Relaxed structures from a DFT study of a free-standing (110) film of 12 cation layers cut from cubic (Fm-3m) HfO2; bare

They can include metastable forms, forms that only their symmetry keeps from distorting, and reference structures, such as a clean host or a free molecule. Many lattices were held, and may come from another functional. Learned potentials proposed many of the starting structures, and made any amorphous part.

A film (24 Hf and 48 O atoms), relaxed in r2SCAN+rVV10:
72
Lattice="5.0398 0 0 0 7.1274 0 0 0 34.1" pbc="T T F"
O 3.348 1.741 7
O 3.348 5.304 6.982
O 0.713 1.734 7.052
O 0.704 5.312 7.06
Hf 4.478 3.525 7.33
Hf 4.483 7.085 7.339
Hf 2.02 1.748 8.6
Hf 2.013 5.3 8.601
O 0.673 3.511 8.899
O 3.159 3.534 8.851
O 0.692 7.098 8.917
O 3.161 7.076 8.855
O 1.49 5.245 10.648
O 1.47 1.794 10.691
O 4.025 1.73 10.78
Hf 0.002 3.541 10.91
O 4.018 5.334 10.908
Hf 5.026 7.091 10.887
Hf 2.558 1.742 12.422
O 3.647 3.471 12.544
Hf 2.588 5.322 12.507
O 1.179 7.015 12.482
O 1.154 3.606 12.596
O 3.691 0.037 12.664
O 1.527 1.639 14.234
O 4.022 5.258 14.248
Hf 0.102 3.553 14.399
O 1.506 5.435 14.412
Hf 0.116 7.111 14.397
O 4.055 1.831 14.524
O 1.343 3.444 16.026
Hf 2.63 1.753 16.098
Hf 2.627 5.346 16.15
O 3.83 7.012 16.054
O 1.3 0.106 16.239
O 3.854 3.663 16.278
O 1.339 5.234 17.828
O 3.824 1.665 17.864
Hf 0.11 3.564 17.94
Hf 0.115 0.025 18.004
O 1.319 1.906 18.033
O 3.863 5.473 18.058
O 1.552 7.083 19.558
Hf 2.645 1.797 19.698
O 4.038 3.482 19.677
Hf 2.632 5.353 19.697
O 4.059 0.132 19.871
O 1.52 3.642 19.864
O 1.177 1.735 21.438
O 3.684 5.296 21.505
O 1.139 5.443 21.546
O 3.705 1.901 21.61
Hf 0.077 3.584 21.589
Hf 0.044 0.036 21.683
Hf 2.513 1.815 23.208
O 1.504 3.574 23.185
Hf 2.528 5.364 23.187
O 1.51 0.047 23.325
O 3.992 7.119 23.406
O 4.016 3.658 23.451
O 0.64 1.831 25.245
O 3.211 1.809 25.182
O 3.193 5.397 25.198
O 0.638 5.372 25.251
Hf 4.54 0.033 25.5
Hf 4.533 3.606 25.499
Hf 1.963 1.822 26.76
Hf 1.958 5.381 26.768
O 3.234 0.046 27.048
O 3.224 3.597 27.04
O 0.829 0.037 27.099
O 0.829 3.601 27.118

A film (24 Hf and 48 O atoms), relaxed in r2SCAN+rVV10:
72
Lattice="5.0398 0 0 0 7.1274 0 0 0 35.5" pbc="T T F"
O 0.462 1.995 6.978
O 3.108 6.202 7.308
Hf 4.584 0.325 7.787
Hf 4.652 3.544 7.849
O 0.508 5.413 7.774
O 3.269 1.907 7.928
Hf 2.122 5.733 8.981
O 3.151 4.016 9.224
O 0.978 0.459 9.296
O 0.642 3.252 9.529
O 3.535 0.05 9.73
Hf 2.33 2.041 9.667
O 1.123 5.538 10.884
O 3.64 2.231 11.207
Hf 4.959 0.01 11.257
Hf 0.031 3.759 11.503
O 1.157 1.725 11.575
O 3.835 5.349 11.699
O 1.423 3.869 12.984
O 3.946 0.357 13.083
Hf 2.557 1.865 13.081
O 1.431 6.997 13.327
O 3.942 3.412 13.446
Hf 2.736 5.425 13.377
O 1.52 2.023 14.856
O 4.107 5.547 14.856
Hf 0.241 0.069 14.995
Hf 0.131 3.601 15.114
O 1.548 5.149 15.24
O 4.098 1.674 15.396
O 1.405 0.149 16.671
O 3.885 3.791 16.732
Hf 2.674 1.746 16.836
Hf 2.534 5.366 17.045
O 1.342 3.349 17.089
O 3.846 6.938 17.142
O 3.666 1.962 18.633
Hf 0.013 3.491 18.642
O 1.185 5.477 18.576
Hf 4.915 7.059 18.873
O 1.114 1.552 18.969
O 3.693 5.039 18.964
O 3.483 0.014 20.305
O 1.063 3.659 20.407
Hf 2.374 1.688 20.585
Hf 2.452 5.258 20.659
O 1.029 6.832 20.8
O 3.527 3.35 20.881
O 1.273 1.849 22.344
Hf 4.976 3.42 22.287
O 3.752 5.45 22.316
O 3.81 1.433 22.536
O 1.275 4.956 22.609
Hf 0.09 6.973 22.622
O 1.623 7.023 23.917
O 4.003 3.53 24.072
Hf 2.656 1.584 24.243
Hf 2.61 5.189 24.258
O 1.579 3.295 24.548
O 4.034 6.864 24.547
Hf 0.096 3.375 25.924
O 1.218 5.348 25.916
O 1.122 1.345 26.124
O 3.644 1.889 26.13
O 3.718 4.927 26.26
Hf 4.893 6.87 26.529
Hf 2.401 1.751 27.743
O 0.989 3.409 27.685
Hf 2.302 5.072 27.753
O 3.374 7.033 27.857
O 0.959 6.547 28.189
O 3.245 3.349 28.522

A film (24 Hf and 48 O atoms), relaxed in r2SCAN+rVV10 with its symmetry held:
72
Lattice="5.0398 0 0 0 7.1274 0 0 0 33.7" pbc="T T F"
O 1.212 1.782 7.017
O 3.828 1.782 7.017
O 1.212 5.346 7.017
O 3.828 5.346 7.017
Hf 0 0 7.275
Hf 0 3.564 7.275
Hf 2.52 1.782 8.65
Hf 2.52 5.346 8.65
O 1.272 0 8.838
O 3.768 0 8.838
O 1.272 3.564 8.838
O 3.768 3.564 8.838
O 1.256 1.782 10.607
O 3.784 1.782 10.607
O 1.256 5.346 10.607
O 3.784 5.346 10.607
Hf 0 0 10.695
Hf 0 3.564 10.695
Hf 2.52 1.782 12.348
Hf 2.52 5.346 12.348
O 1.261 0 12.402
O 3.779 0 12.402
O 1.261 3.564 12.402
O 3.779 3.564 12.402
Hf 0 0 14.207
O 1.259 1.782 14.175
O 3.78 1.782 14.175
Hf 0 3.564 14.207
O 1.259 5.346 14.175
O 3.78 5.346 14.175
Hf 2.52 1.782 15.938
Hf 2.52 5.346 15.938
O 1.26 0 15.962
O 3.779 0 15.962
O 1.26 3.564 15.962
O 3.779 3.564 15.962
O 1.26 1.782 17.738
O 3.78 1.782 17.738
O 1.26 5.346 17.738
O 3.78 5.346 17.738
Hf 0 0 17.762
Hf 0 3.564 17.762
O 1.26 0 19.525
O 3.779 0 19.525
Hf 2.52 1.782 19.493
O 1.26 3.564 19.525
O 3.779 3.564 19.525
Hf 2.52 5.346 19.493
O 1.259 1.782 21.298
O 3.781 1.782 21.298
O 1.259 5.346 21.298
O 3.781 5.346 21.298
Hf 0 0 21.352
Hf 0 3.564 21.352
Hf 2.52 1.782 23.005
Hf 2.52 5.346 23.005
O 1.264 0 23.093
O 3.776 0 23.093
O 1.264 3.564 23.093
O 3.776 3.564 23.093
O 1.248 1.782 24.862
O 3.792 1.782 24.862
O 1.248 5.346 24.862
O 3.792 5.346 24.862
Hf 0 0 25.05
Hf 0 3.564 25.05
Hf 2.52 1.782 26.425
Hf 2.52 5.346 26.425
O 1.308 0 26.683
O 3.732 0 26.683
O 1.308 3.564 26.683
O 3.732 3.564 26.683

A film (24 Hf and 48 O atoms), relaxed in r2SCAN+rVV10:
72
Lattice="5.0398 0 0 0 7.1274 0 0 0 34.1" pbc="T T F"
O 1.896 1.785 7.011
O 1.896 5.349 7.012
O 4.536 1.784 7.074
O 4.535 5.347 7.074
Hf 0.764 0.003 7.355
Hf 0.764 3.566 7.355
Hf 3.229 1.784 8.618
Hf 3.229 5.348 8.618
O 2.088 0.004 8.87
O 4.563 0.002 8.928
O 2.088 3.566 8.87
O 4.563 3.566 8.928
O 3.758 1.784 10.69
O 3.759 5.347 10.692
O 1.215 1.785 10.848
O 1.215 5.349 10.842
Hf 0.217 0.004 10.919
Hf 0.217 3.567 10.919
Hf 2.666 1.785 12.462
Hf 2.668 5.348 12.457
O 1.607 0 12.597
O 4.104 0.005 12.565
O 1.607 3.57 12.598
O 4.104 3.562 12.565
O 3.622 1.784 14.343
O 3.618 5.347 14.336
Hf 0.065 0.002 14.423
O 1.1 1.784 14.372
Hf 0.065 3.566 14.423
O 1.096 5.348 14.386
Hf 2.547 1.784 16.1
Hf 2.546 5.348 16.1
O 1.496 0.006 16.154
O 1.496 3.562 16.153
O 4.015 3.571 16.159
O 4.015 7.123 16.159
O 1.026 1.784 17.948
O 3.548 1.784 17.935
O 1.029 5.347 17.937
O 3.55 5.347 17.941
Hf 5.017 0.001 17.997
Hf 5.017 3.566 17.997
Hf 2.457 1.783 19.672
O 1.426 3.568 19.717
Hf 2.457 5.347 19.672
O 1.426 7.127 19.717
O 3.943 0.006 19.757
O 3.943 3.561 19.758
O 0.911 1.783 21.497
O 3.453 1.784 21.535
O 0.909 5.347 21.502
O 3.452 5.348 21.532
Hf 4.888 0.002 21.64
Hf 4.888 3.565 21.641
Hf 2.297 1.783 23.178
Hf 2.298 5.347 23.177
O 1.298 0.002 23.254
O 1.298 3.564 23.254
O 3.794 0 23.407
O 3.794 3.567 23.407
O 0.418 1.783 25.231
O 2.983 1.784 25.171
O 0.418 5.346 25.231
O 2.983 5.347 25.171
Hf 4.318 0.001 25.483
Hf 4.318 3.565 25.483
Hf 1.742 1.783 26.744
Hf 1.742 5.347 26.745
O 3.01 0.002 27.025
O 3.01 3.565 27.025
O 0.611 0 27.089
O 0.611 3.564 27.089
